Relaxed point defects in DyRhO3 (Pnma)

Each is one defect in a periodic cell, named by the atoms that it adds and removes. Nearby atoms may have rearranged, and its site needn't be the most stable one. Unless it was free, the lattice is the bulk crystal's, which may come from another functional.

O in place of one Dy atom (Dy15O49Rh16, charge -3), loosely relaxed in r2SCAN:
80
Lattice="0 0 10.4219 -5.7567 -7.5664 5.2109 5.7567 -7.5664 5.2109" pbc="T T T"
Rh -2.86 -3.776 2.623
Dy -0.446 -1.714 2.763
O 1.015 -3.383 3.447
O -1.695 -3.152 4.196
O -0.44 -5.674 4.49
Rh -5.721 -7.577 5.229
Rh -0.03 -3.789 5.177
Dy -2.517 -5.673 5.441
Dy 3.501 -5.673 5.48
O -3.824 -7.388 5.95
O 0.295 -1.929 5.927
O 1.787 -7.088 6.092
O 1.787 -4.26 6.093
O 4.664 -7.174 6.903
O -1.131 -7.091 6.861
O -1.13 -4.255 6.863
O -2.584 -9.5 7.121
O 3.184 -9.475 7.127
Dy 0.468 -5.674 7.588
Rh -2.934 -7.577 7.777
Rh 2.873 -7.573 7.789
Rh 2.874 -3.777 7.789
Dy -0.513 -9.47 7.985
Dy -0.512 -1.88 7.984
O -3.446 -5.674 8.306
O 2.556 -5.675 8.447
O 1.11 -10.845 8.726
O 1.044 -7.996 8.706
O 1.044 -3.355 8.706
O -4.533 -8.196 8.92
O -1.787 -10.92 9.505
O -1.827 -8.028 9.502
O 3.954 -7.935 9.535
O -1.829 -3.323 9.503
O -0.375 -5.674 9.645
O -0.221 -13.241 9.735
Dy 2.391 -9.413 10.249
Dy -3.357 -9.544 10.286
Rh 0.037 -11.339 10.441
Rh -0.043 -7.544 10.403
Rh -0.043 -3.804 10.403
Rh -5.727 -7.564 10.469
Dy -2.456 -5.673 10.533
Dy 3.369 -5.674 10.512
O 0.277 -9.417 11.108
O 0.277 -1.932 11.108
O 1.934 -11.525 11.161
O 1.765 -7.08 11.325
O 1.764 -4.268 11.325
O -3.97 -7.078 11.394
O -1.167 -7.006 12.032
O -1.166 -4.34 12.034
O -1.092 -11.74 12.114
O 4.673 -7.131 12.173
O -2.572 -9.442 12.337
O 3.173 -9.414 12.331
Dy 0.463 -5.674 12.882
Rh 2.823 -11.337 12.988
Rh -2.86 -7.574 13.044
Rh 2.852 -7.534 13.038
Rh 2.853 -3.813 13.038
O 0.968 -13.24 13.058
Dy -0.445 -9.635 13.185
O -3.183 -5.675 13.756
O 2.561 -5.674 13.811
O -4.645 -8.072 13.938
O 1.014 -7.964 13.866
O 1.224 -10.719 14.131
O -1.695 -8.197 14.617
O -1.803 -10.981 14.746
O 3.97 -7.997 14.714
O -0.308 -13.241 15.204
Dy -3.366 -9.502 15.461
Dy 2.399 -9.371 15.498
Rh -0.03 -7.558 15.598
Rh 0.03 -11.351 15.68
O 0.295 -9.419 16.35
O 1.785 -11.837 16.607
O -1.084 -11.784 17.383
Dy 0.479 -13.241 18.061

O in place of one Dy atom (Dy15O49Rh16, charge -5), loosely relaxed in r2SCAN:
80
Lattice="0 0 10.4219 -5.7567 -7.5664 5.2109 5.7567 -7.5664 5.2109" pbc="T T T"
Rh -2.865 -3.779 2.621
Rh 2.839 -3.793 2.634
Dy -0.453 -1.733 2.75
O 1.039 -3.31 3.508
O -1.684 -3.123 4.173
O -0.482 -5.679 4.554
Rh -0.043 -3.788 5.217
Rh -5.572 -7.481 5.409
Dy 3.459 -5.818 5.538
Dy -2.689 -5.64 5.529
O 0.261 -1.915 6
O -3.715 -7.551 6.079
O 1.759 -4.302 6.112
O 1.737 -7.149 6.168
O -1.059 -4.267 6.927
O -1.08 -7.195 6.96
O 4.71 -7.185 7.047
O -2.587 -9.507 7.132
O 3.16 -9.47 7.14
Dy 0.449 -5.703 7.655
Rh 2.836 -3.809 7.789
Rh -2.883 -7.585 7.863
Rh 2.872 -7.593 7.86
Rh -2.782 -3.738 7.865
Dy -0.49 -9.416 7.966
Dy -0.474 -1.797 8.11
O -3.025 -5.656 8.466
O 2.54 -5.691 8.5
O 1.05 -10.913 8.686
O 1.068 -8.027 8.767
O 1.054 -3.333 8.769
O -4.57 -8.128 8.895
O -0.895 -12.995 9.213
O -1.829 -10.558 9.377
O -1.858 -7.895 9.65
O 3.938 -7.94 9.597
O -1.755 -3.271 9.619
O -0.284 -5.714 9.735
Rh -0.243 -11.502 10.253
Dy 2.383 -9.456 10.344
Dy -3.408 -9.437 10.329
Rh -0.01 -7.584 10.477
Rh -5.742 -7.548 10.48
Dy -2.422 -5.702 10.526
Rh -0.008 -3.835 10.471
Dy 3.408 -5.709 10.559
O 0.825 -13.149 10.847
O 0.276 -9.506 11.105
O 0.265 -1.968 11.105
O 2.193 -11.366 11.303
O -3.971 -7.1 11.414
O 1.796 -7.125 11.383
O 1.786 -4.331 11.362
O -1.197 -11.761 12.044
O -1.104 -7.092 12.121
O -1.128 -4.319 12.111
O 4.691 -7.112 12.203
O -2.598 -9.465 12.374
O 3.244 -9.369 12.438
Dy 0.423 -5.686 12.94
Dy -0.436 -9.664 13.141
Rh -2.847 -7.581 13.081
Rh 2.86 -7.501 13.125
O -3.143 -5.676 13.754
O 1.027 -8.005 13.933
O 2.422 -5.651 13.857
O 1.247 -10.761 14.06
O -4.594 -8.004 14.057
O -1.688 -8.247 14.623
O -1.796 -11.013 14.709
O 3.994 -7.938 14.826
O -0.276 -13.263 15.017
Dy -3.35 -9.565 15.484
Dy 2.395 -9.406 15.489
Rh 0.034 -11.389 15.615
Rh -0.06 -7.581 15.629
O 0.289 -9.467 16.315
O 1.8 -11.825 16.566
O -1.127 -11.833 17.259
Dy 0.502 -13.192 18.077

O in place of one Dy atom (Dy15O49Rh16, charge -2, atomic moments summing to 0.9 μB), loosely relaxed in r2SCAN:
80
Lattice="0 0 10.4219 -5.7567 -7.5664 5.2109 5.7567 -7.5664 5.2109" pbc="T T T"
Rh -2.867 -3.782 2.611
Dy -0.458 -1.774 2.734
O 1.039 -3.388 3.456
O -1.715 -3.182 4.206
O -0.403 -5.674 4.52
Rh -5.738 -7.573 5.222
Rh -0.026 -3.781 5.181
Dy -2.495 -5.674 5.455
Dy 3.473 -5.674 5.472
O 0.29 -1.9 5.917
O -3.868 -7.319 6.002
O 1.78 -7.098 6.094
O 1.779 -4.249 6.094
O 4.64 -7.193 6.876
O -1.119 -7.109 6.875
O -1.118 -4.239 6.876
O -2.592 -9.485 7.118
O 3.17 -9.48 7.118
Dy 0.464 -5.674 7.62
Rh -2.927 -7.56 7.797
Rh 2.865 -7.583 7.782
Rh 2.865 -3.765 7.782
Dy -0.513 -9.452 7.99
Dy -0.513 -1.897 7.99
O 2.582 -5.674 8.448
O -3.1 -5.674 8.461
O 1.094 -10.876 8.713
O 1.058 -8.008 8.714
O 1.057 -3.341 8.715
O -4.534 -8.215 8.868
O -1.773 -10.912 9.469
O -1.804 -8.047 9.502
O 3.947 -7.934 9.519
O -1.803 -3.302 9.502
O -0.245 -13.241 9.748
O -0.31 -5.674 9.685
Dy -3.341 -9.547 10.267
Dy 2.393 -9.445 10.254
Rh 0.019 -11.342 10.433
Rh -5.723 -7.586 10.411
Rh -0.025 -7.549 10.41
Rh -0.025 -3.799 10.41
Dy -2.418 -5.674 10.539
Dy 3.346 -5.674 10.531
O 0.284 -9.428 11.094
O 0.285 -1.921 11.094
O 1.889 -11.595 11.213
O 1.772 -7.062 11.318
O 1.772 -4.286 11.319
O -3.987 -7.065 11.378
O -1.117 -11.721 12.086
O 4.656 -7.058 12.078
O -1.125 -7.048 12.07
O -1.125 -4.299 12.071
O -2.587 -9.435 12.329
O 3.164 -9.43 12.329
Dy 0.468 -5.674 12.892
Rh 2.831 -11.355 13.007
Rh -2.867 -7.566 13.032
Rh 2.868 -7.529 13.014
Rh 2.868 -3.819 13.014
Dy -0.458 -9.575 13.156
O 0.298 -13.241 13.584
O -3.161 -5.674 13.763
O 2.586 -5.674 13.784
O -4.662 -8.04 13.924
O 1.039 -7.961 13.878
O 1.222 -10.701 14.078
O -1.715 -8.167 14.628
O -1.809 -10.981 14.729
O 3.983 -8.003 14.68
O -0.133 -13.241 14.893
Dy -3.364 -9.47 15.465
Dy 2.415 -9.369 15.477
Rh 0.034 -11.329 15.622
Rh -0.026 -7.567 15.603
O 0.29 -9.448 16.339
O 1.77 -11.849 16.589
O -1.1 -11.857 17.289
Dy 0.498 -13.24 18.109

O in place of one Dy atom (Dy15O49Rh16, charge -4, atomic moments summing to 1 μB), loosely relaxed in r2SCAN:
80
Lattice="0 0 10.4219 -5.7567 -7.5664 5.2109 5.7567 -7.5664 5.2109" pbc="T T T"
Rh -2.862 -3.782 2.626
Rh 2.854 -3.797 2.649
Dy -0.453 -1.742 2.757
O 1.046 -3.321 3.515
O -1.699 -3.128 4.192
O -0.49 -5.678 4.555
Rh -0.047 -3.788 5.216
Rh -5.591 -7.494 5.393
Dy -2.676 -5.661 5.533
Dy 3.449 -5.8 5.556
O 0.269 -1.916 5.983
O -3.723 -7.573 6.073
O 1.757 -4.299 6.115
O 1.738 -7.143 6.165
O -1.095 -4.262 6.911
O -1.09 -7.185 6.95
O 4.704 -7.19 7.037
O -2.583 -9.51 7.15
O 3.162 -9.474 7.14
Dy 0.439 -5.691 7.648
Rh 2.843 -3.804 7.791
Rh -2.841 -3.748 7.84
Rh -2.891 -7.588 7.859
Rh 2.872 -7.592 7.853
Dy -0.486 -9.414 7.954
Dy -0.476 -1.807 8.076
O -3.042 -5.661 8.458
O 2.538 -5.689 8.488
O 1.066 -10.906 8.695
O 1.068 -8.025 8.767
O 1.056 -3.336 8.757
O -4.566 -8.137 8.896
O -0.824 -12.951 9.278
O -1.781 -10.622 9.41
O -1.851 -7.914 9.632
O 3.946 -7.934 9.587
O -1.757 -3.276 9.557
O -0.283 -5.71 9.737
Rh -0.134 -11.485 10.321
Dy -3.395 -9.455 10.321
Dy 2.388 -9.417 10.326
Rh -0.015 -7.575 10.472
Rh -5.736 -7.547 10.475
Dy -2.426 -5.709 10.521
Dy 3.405 -5.701 10.55
Rh -0.016 -3.829 10.456
O 0.81 -13.211 10.911
O 0.254 -9.501 11.095
O 0.249 -1.958 11.095
O 2.104 -11.369 11.277
O -3.967 -7.104 11.411
O 1.798 -7.126 11.38
O 1.782 -4.314 11.374
O -1.171 -11.764 12.071
O -1.105 -7.088 12.124
O -1.128 -4.316 12.103
O 4.687 -7.111 12.199
O -2.597 -9.46 12.373
O 3.221 -9.378 12.424
Dy 0.43 -5.681 12.949
Rh -2.853 -7.578 13.084
Rh 2.864 -7.502 13.12
Dy -0.447 -9.636 13.161
O -3.16 -5.674 13.769
O 1.032 -7.998 13.933
O 2.454 -5.655 13.861
O -4.606 -8.007 14.046
O 1.235 -10.756 14.066
O -1.698 -8.237 14.634
O -1.79 -11.007 14.711
O 4.001 -7.927 14.824
O -0.276 -13.26 15.028
Dy -3.352 -9.574 15.488
Dy 2.404 -9.399 15.489
Rh 0.037 -11.387 15.62
Rh -0.058 -7.576 15.628
O 0.297 -9.462 16.313
O 1.808 -11.824 16.567
O -1.124 -11.83 17.271
Dy 0.506 -13.195 18.047

O in place of one Rh atom (Dy16O49Rh15, charge -3), loosely relaxed in r2SCAN:
80
Lattice="0 0 10.4219 -5.7567 -7.5664 5.2109 5.7567 -7.5664 5.2109" pbc="T T T"
Rh -2.875 -3.796 2.621
Dy -0.469 -1.85 2.555
O 1.098 -3.298 3.513
O -1.741 -3.232 4.247
O -0.313 -5.689 4.538
Rh 0.005 -3.787 5.216
Rh -0.017 -0.044 5.208
Dy 3.552 -6.038 5.413
Dy -2.441 -5.759 5.365
O 0.27 -1.918 5.99
O 1.84 -4.323 6.087
O -3.794 -7.267 6.229
O 1.771 -7.191 6.198
O -1.164 -4.375 6.813
O -1.036 -7.18 6.96
O -2.583 -9.49 7.097
O 4.563 -7.287 7.1
O 3.104 -9.478 7.176
Dy 0.504 -5.653 7.611
Rh -2.849 -11.361 7.825
Rh -2.882 -3.819 7.795
Rh 2.889 -3.814 7.795
Dy -0.471 -9.412 7.939
Rh -2.809 -7.615 7.885
Rh 2.823 -7.604 7.951
Dy -0.479 -1.731 8.184
O -3.199 -5.707 8.494
O 2.549 -5.679 8.554
O -4.675 -8.049 8.718
O 1.065 -3.352 8.693
O 1.137 -10.761 8.751
O 1.022 -8.041 8.801
O -1.734 -10.66 9.41
O -0.409 -12.848 9.471
O -1.786 -3.378 9.499
O -1.821 -7.969 9.676
O 3.882 -7.945 9.657
O -0.302 -5.738 9.66
Dy -3.402 -9.461 10.269
Dy 2.4 -9.457 10.304
O 0.02 -13.917 10.38
Rh -0.032 -11.19 10.398
Rh 0.014 -3.855 10.394
Rh 0.004 -7.563 10.479
Dy -2.359 -5.721 10.543
Dy 3.381 -5.687 10.592
O 0.186 -1.958 10.936
O 1.756 -11.844 11.317
O 0.364 -9.401 11.275
O -3.937 -7.17 11.266
O 1.771 -7.046 11.33
O 1.781 -4.298 11.368
O -1.107 -11.888 12.05
O 4.663 -7.169 12.145
O -1.031 -7.033 12.139
O -1.086 -4.244 12.112
O -2.513 -9.497 12.286
O 3.206 -9.488 12.358
Dy 0.486 -13.463 12.675
Dy 0.519 -5.633 12.898
Rh -2.814 -7.597 12.953
Rh 2.817 -7.587 13.018
Dy -0.49 -9.506 13.276
O -3.145 -5.705 13.698
O -4.545 -8.015 13.813
O 2.595 -5.693 13.774
O 1.143 -10.853 13.986
O 1.066 -8.042 13.955
O -1.82 -10.879 14.73
O -1.777 -8.017 14.691
O 3.829 -8.033 14.676
O -0.288 -13.283 14.87
Dy 2.41 -9.499 15.488
Dy -3.508 -9.301 15.47
Rh -0.007 -11.406 15.61
Rh 0.002 -7.588 15.643
O 0.293 -9.506 16.292
O 1.768 -11.906 16.572
O -1.069 -11.898 17.31
Dy 0.562 -13.389 17.992

O in place of one Rh atom (Dy16O49Rh15, charge -5), loosely relaxed in r2SCAN:
80
Lattice="0 0 10.4219 -5.7567 -7.5664 5.2109 5.7567 -7.5664 5.2109" pbc="T T T"
Dy -0.539 -1.794 2.451
O 1.09 -3.274 3.575
O -1.815 -3.334 4.363
O -0.26 -5.625 4.576
Rh 0.051 -7.533 5.215
Rh 0.019 -3.721 5.253
Dy 3.451 -5.839 5.37
Dy -2.377 -5.62 5.363
O 0.298 -1.855 6.011
O -3.814 -7.144 6.097
O 1.836 -4.211 6.123
O 1.723 -6.998 6.256
O 4.543 -7.19 6.934
O -1.022 -7.07 6.918
O -1.157 -4.248 6.887
O -2.376 -9.444 7.049
O 2.967 -9.411 7.279
Dy 0.475 -5.537 7.684
Rh -2.816 -7.573 7.782
Rh 2.866 -11.341 7.868
Dy -0.417 -9.411 7.936
Rh 2.823 -7.502 7.915
Dy -0.575 -1.754 8.279
O -3.281 -5.702 8.415
O 2.568 -5.583 8.551
O 1.066 -10.878 8.707
O -4.686 -8.004 8.652
O 1.04 -7.985 8.747
O 1.16 -3.204 8.84
O -2.066 -3.567 9.31
O -1.766 -10.686 9.406
O 3.982 -8.03 9.533
O -1.834 -7.913 9.565
O -0.28 -5.57 9.726
O -0.265 -13.182 9.823
Dy -3.415 -9.405 10.2
Dy 2.381 -9.434 10.273
Rh -0.069 -11.287 10.367
Rh -5.73 -7.567 10.397
Rh -0.009 -7.497 10.397
Dy -2.372 -5.58 10.46
O -0.919 -2.029 10.534
Dy 3.47 -5.792 10.555
Rh 0.268 -3.667 10.682
O 0.277 -9.395 11.106
O 1.866 -7.272 11.116
O 1.674 -11.859 11.177
O -3.932 -7.09 11.244
O 1.882 -4.653 11.455
O 1.091 -2.233 11.672
O -1.085 -6.978 12.045
O -1.115 -11.843 12.061
O 4.687 -7.166 12.128
O -2.528 -9.428 12.245
O -1.063 -4.206 12.2
O 3.142 -9.451 12.35
Dy 0.463 -13.446 12.571
Rh 2.721 -11.384 12.908
Rh -2.845 -7.535 12.913
Rh 2.782 -7.515 12.945
Dy 0.481 -5.651 12.924
Rh -2.853 -11.281 13.032
Dy -0.475 -9.416 13.178
O -3.117 -5.678 13.693
O -4.613 -7.935 13.83
O 0.993 -7.859 13.827
O 2.603 -5.636 13.75
O 1.083 -10.766 13.947
O -1.686 -7.927 14.618
O 3.712 -7.84 14.616
O -1.758 -10.755 14.695
O -0.243 -13.237 14.794
Dy -3.392 -9.145 15.381
Dy 2.59 -9.53 15.52
Rh 0.012 -11.354 15.594
O 0.37 -9.455 16.284
O 1.771 -11.858 16.602
O -1.065 -11.926 17.279
Dy 0.478 -13.349 18.238
Rh -2.826 -11.348 18.207

O in place of one Rh atom (Dy16O49Rh15, charge -4, atomic moments summing to 1 μB), loosely relaxed in r2SCAN:
80
Lattice="0 0 10.4219 -5.7567 -7.5664 5.2109 5.7567 -7.5664 5.2109" pbc="T T T"
Dy -0.518 -1.785 2.474
O 1.086 -3.269 3.584
O -1.814 -3.33 4.354
O -0.273 -5.627 4.59
Rh 0.049 -7.541 5.212
Rh 0.011 -3.723 5.256
Dy 3.459 -5.837 5.367
Dy -2.393 -5.631 5.365
O 0.299 -1.852 6.002
O -3.834 -7.159 6.11
O 1.825 -4.229 6.13
O 1.741 -7.029 6.235
O 4.549 -7.188 6.938
O -1.026 -7.089 6.915
O -1.158 -4.275 6.882
O -2.41 -9.442 7.051
O 3.001 -9.412 7.273
Dy 0.485 -5.571 7.645
Rh -2.816 -7.572 7.788
Rh 2.865 -11.337 7.858
Dy -0.431 -9.421 7.933
Rh 2.829 -7.505 7.914
Dy -0.55 -1.688 8.21
O -3.264 -5.698 8.428
O 2.56 -5.585 8.548
O 1.064 -10.89 8.709
O -4.68 -8.002 8.655
O 1.044 -8.001 8.747
O 1.141 -3.173 8.812
O -1.773 -10.717 9.394
O -2.009 -3.562 9.372
O 3.981 -8.022 9.537
O -1.82 -7.929 9.56
O -0.251 -5.572 9.723
O -0.248 -13.177 9.841
Dy -3.406 -9.41 10.206
Dy 2.385 -9.431 10.272
Rh -0.064 -11.283 10.381
Rh -5.733 -7.56 10.397
Rh 0 -7.5 10.399
Dy -2.389 -5.613 10.477
O -0.843 -1.948 10.531
Dy 3.452 -5.77 10.556
Rh 0.166 -3.665 10.582
O 0.275 -9.386 11.109
O 1.868 -7.263 11.127
O 1.685 -11.835 11.233
O -3.937 -7.092 11.249
O 1.809 -4.628 11.444
O 1.092 -2.359 11.647
O -1.084 -6.972 12.038
O -1.119 -11.834 12.075
O 4.688 -7.158 12.129
O -1.068 -4.186 12.172
O -2.529 -9.428 12.252
O 3.154 -9.454 12.35
Dy 0.461 -13.434 12.595
Rh 2.768 -11.38 12.943
Rh -2.839 -7.53 12.911
Rh 2.784 -7.521 12.947
Dy 0.461 -5.66 12.948
Rh -2.861 -11.283 13.031
Dy -0.471 -9.433 13.186
O -3.112 -5.672 13.687
O 2.592 -5.642 13.74
O -4.603 -7.909 13.828
O 0.995 -7.868 13.83
O 1.113 -10.765 13.963
O -1.69 -7.927 14.62
O 3.726 -7.844 14.62
O -1.773 -10.758 14.701
O -0.253 -13.234 14.802
Dy -3.396 -9.131 15.374
Dy 2.578 -9.51 15.53
Rh 0.01 -11.352 15.595
O 0.373 -9.457 16.284
O 1.773 -11.854 16.592
O -1.084 -11.919 17.272
Dy 0.477 -13.325 18.243
Rh -2.851 -11.357 18.193

Dy in place of one O atom (Dy17O47Rh16, charge +1), loosely relaxed in r2SCAN:
80
Lattice="0 0 10.4219 -5.7567 -7.5664 5.2109 5.7567 -7.5664 5.2109" pbc="T T T"
Dy -0.5 -2.003 2.738
O 1.159 -3.279 3.457
O -0.308 -5.559 4.445
O -1.747 -3.342 4.356
Rh -0.011 -0.031 5.033
Rh 0.045 -7.429 5.162
Rh 0.085 -3.718 5.167
Dy 3.357 -5.55 5.358
Dy -2.321 -5.536 5.402
O 0.417 -1.823 5.845
O -3.876 -7.192 5.996
O 1.904 -4.06 6.03
O 1.8 -6.953 6.092
O 4.542 -7.124 6.68
O -0.983 -4.117 6.837
O -1.076 -7.013 6.87
O -2.473 -9.494 7.072
O 3.138 -9.479 7.175
Dy 0.498 -5.574 7.595
Rh -2.856 -7.599 7.744
Rh 2.886 -7.553 7.757
Dy -0.478 -1.981 7.812
Rh 2.819 -11.349 7.937
Dy -0.405 -9.288 8.052
O 2.587 -5.618 8.33
O -3.231 -5.761 8.477
O -4.685 -8.055 8.555
O 1.06 -3.328 8.726
O 1.163 -7.941 8.76
O 1.174 -10.696 8.908
O -1.691 -10.83 9.41
O 4.004 -8.146 9.38
O -1.753 -7.95 9.52
O -0.116 -5.703 9.702
O -2.095 -3.645 9.771
O -0.266 -13.227 9.862
Dy -3.297 -9.472 10.176
Dy 2.471 -9.447 10.344
Rh 0.019 -0.077 10.332
Dy 3.324 -5.699 10.386
Rh -0.043 -3.808 10.433
Rh 0.034 -11.275 10.458
Rh 0.11 -7.585 10.454
Dy -2.018 -5.877 10.685
O 0.246 -1.927 11.074
O 0.338 -9.433 11.183
O -4.017 -6.863 11.233
O 1.87 -7.155 11.32
O 1.746 -4.309 11.336
O 1.774 -11.77 11.371
O 4.724 -7.346 12.031
O -1.021 -11.699 12.187
O -0.956 -7.173 12.198
O -1.102 -4.299 12.171
O -2.51 -9.384 12.288
Dy 0.456 -13.43 12.433
O 3.096 -9.506 12.448
Dy 0.578 -5.66 12.893
Rh -2.872 -11.261 12.993
Rh 2.912 -7.6 13.009
Rh -2.835 -7.525 13.01
Rh 2.908 -3.839 12.983
Rh 2.666 -11.345 13.161
Dy -0.466 -9.523 13.252
O 2.635 -5.702 13.737
O -3.233 -5.678 13.803
O -4.635 -8.062 13.853
O 1.17 -8.101 13.983
O -0.5 -13.453 14.47
O 4.091 -8.173 14.589
O -1.719 -8.104 14.63
O -1.956 -10.98 14.813
Dy 1.181 -12.445 15.138
Dy -3.386 -9.443 15.464
Dy 2.501 -9.348 15.516
Rh -0.401 -10.854 16.184
O 0.479 -9.135 16.372
O 1.358 -11.68 17.061
O -1.312 -12.279 17.235
Dy 0.369 -13.442 18.215

Dy in place of one O atom (Dy17O47Rh16, charge +3), loosely relaxed in r2SCAN:
80
Lattice="0 0 10.4219 -5.7567 -7.5664 5.2109 5.7567 -7.5664 5.2109" pbc="T T T"
Rh -2.856 -3.766 2.675
Dy -0.464 -1.862 2.782
O 1.178 -3.204 3.596
O -1.785 -3.276 4.328
O -0.271 -5.666 4.589
Rh 0.008 -3.738 5.221
Dy 3.275 -5.656 5.407
Dy -2.372 -5.623 5.434
O -3.916 -7.257 5.942
O 0.284 -1.85 5.899
O 1.767 -7.118 6.143
O 1.762 -4.207 6.14
O 4.545 -7.171 6.786
O -1.062 -7.163 6.872
O -1.08 -4.16 6.889
O -2.557 -9.504 7.092
O 3.169 -9.463 7.204
Rh -2.855 -7.633 7.695
Dy 0.449 -5.66 7.669
Rh -2.841 -11.317 7.824
Rh 2.837 -7.566 7.83
O -3.212 -5.667 7.778
Rh 2.863 -3.763 7.81
Dy -0.444 -9.43 7.877
Dy -0.502 -1.988 7.955
O 2.558 -5.663 8.46
O 1.066 -10.899 8.658
O -4.722 -7.825 8.656
O 1.069 -3.364 8.75
O 1.05 -8 8.76
O -1.758 -10.707 9.437
O 3.919 -8.033 9.505
O -1.931 -7.728 9.58
O -1.878 -3.508 9.594
Dy -4.089 -5.789 9.674
O -0.255 -5.653 9.768
O -0.324 -13.23 9.859
Dy -3.33 -9.376 10.3
Dy 2.366 -9.444 10.283
Rh -0.015 -0.095 10.342
Rh -0.038 -11.234 10.361
Rh 5.629 -7.587 10.42
Rh 0.001 -7.543 10.448
Dy 3.318 -5.627 10.548
Rh 0.033 -3.772 10.458
O 0.254 -9.408 11.107
O 0.289 -1.907 11.108
O 1.759 -11.642 11.232
Dy -1.917 -5.621 11.178
O -3.996 -7.081 11.418
O 1.775 -7.069 11.365
O 1.797 -4.225 11.367
O -1.115 -11.689 12.072
O 4.611 -7.022 12.062
Dy 0.362 -13.292 12.283
O -0.951 -7.181 12.304
O -0.925 -4.119 12.317
O -2.591 -9.433 12.371
O 3.141 -9.399 12.351
Rh 2.758 -11.252 13.01
Rh 2.899 -7.567 13.024
Dy 0.663 -5.66 13.027
Rh -2.869 -7.572 13.096
Dy -0.494 -9.455 13.196
O -3.168 -5.669 13.764
O 2.699 -5.657 13.756
O -4.694 -8.053 13.87
O 1.194 -8.171 14.008
O 4.013 -8.149 14.634
O -0.396 -13.234 14.691
O -1.789 -10.891 14.685
O -1.738 -8.105 14.7
Rh 0.008 -11.319 15.481
Dy -3.355 -9.465 15.455
Dy 2.487 -9.474 15.553
Rh 0.026 -7.602 15.615
O 0.335 -9.499 16.247
O 1.805 -11.881 16.569
O -1.104 -11.791 17.292
Dy 0.421 -13.203 18.203

Dy in place of one O atom (Dy17O47Rh16, charge +5), loosely relaxed in r2SCAN:
80
Lattice="0 0 10.4219 -5.7567 -7.5664 5.2109 5.7567 -7.5664 5.2109" pbc="T T T"
Dy -0.484 -1.935 2.785
O 1.199 -3.193 3.6
O -1.825 -3.355 4.378
O -0.256 -5.675 4.513
Dy -2.426 -5.676 5.174
Rh 0.022 -3.784 5.206
Dy 3.385 -5.673 5.259
O 0.318 -1.895 5.866
O 1.845 -7.128 6.076
O -4.098 -7.039 6.133
O 1.845 -4.219 6.078
O 4.563 -7.076 6.762
O -1.143 -7.082 6.86
O -1.143 -4.269 6.86
O -2.466 -9.542 7.046
O 3.173 -9.433 7.178
Dy 0.854 -5.674 7.481
Rh -3.151 -7.793 7.687
Rh -2.843 -11.298 7.803
Rh 2.914 -7.565 7.811
Rh 2.866 -11.271 7.874
Dy -0.401 -9.387 7.935
Dy -0.402 -1.963 7.934
Dy -1.811 -5.677 8.409
O 2.74 -5.674 8.505
O -4.839 -7.801 8.636
O 1.067 -7.894 8.723
O 1.065 -3.456 8.722
O 1.114 -10.802 8.759
O -1.716 -10.725 9.413
O 4.001 -8.032 9.473
O -1.947 -7.727 9.531
O -1.945 -3.623 9.53
O -0.282 -13.241 9.699
O -0.263 -5.675 9.843
Dy 2.383 -9.369 10.21
Dy -3.307 -9.4 10.338
Rh -0.013 -11.324 10.389
Rh 5.745 -7.577 10.424
Rh -0.015 -0.026 10.388
Rh -0.009 -7.582 10.466
Rh -0.008 -3.767 10.466
Dy 3.359 -5.674 10.611
O 0.296 -9.473 11.127
O 0.295 -1.876 11.127
Dy -2.376 -5.675 11.213
O 1.659 -11.879 11.345
O 1.781 -7.14 11.343
O 1.78 -4.209 11.344
O -4.015 -7.137 11.403
O -1.193 -11.836 11.975
O 4.661 -7.111 12.08
O -1.023 -7.191 12.249
O -1.022 -4.158 12.248
O 3.288 -9.374 12.255
O -2.584 -9.483 12.39
Dy 0.228 -13.24 12.836
Rh 2.608 -11.125 12.897
Dy 0.562 -5.674 12.891
Rh -2.843 -11.35 13.023
Rh 2.913 -7.618 13.014
Rh -2.891 -7.645 13.085
Dy -0.483 -9.416 13.207
O -3.174 -5.675 13.573
O 2.657 -5.675 13.613
O 0.92 -11.113 13.848
O 1.2 -8.157 14.022
O -4.643 -8.116 13.97
O 4.039 -8.19 14.624
O -1.756 -10.885 14.685
O -1.824 -7.996 14.8
O -0.279 -13.241 14.996
Dy -3.373 -9.548 15.422
Dy 2.45 -9.518 15.548
Rh -0.012 -11.339 15.635
Rh 0.023 -7.566 15.627
O 0.319 -9.454 16.288
O 1.742 -11.778 16.615
O -1.097 -11.806 17.29
Dy 0.42 -13.241 18.065
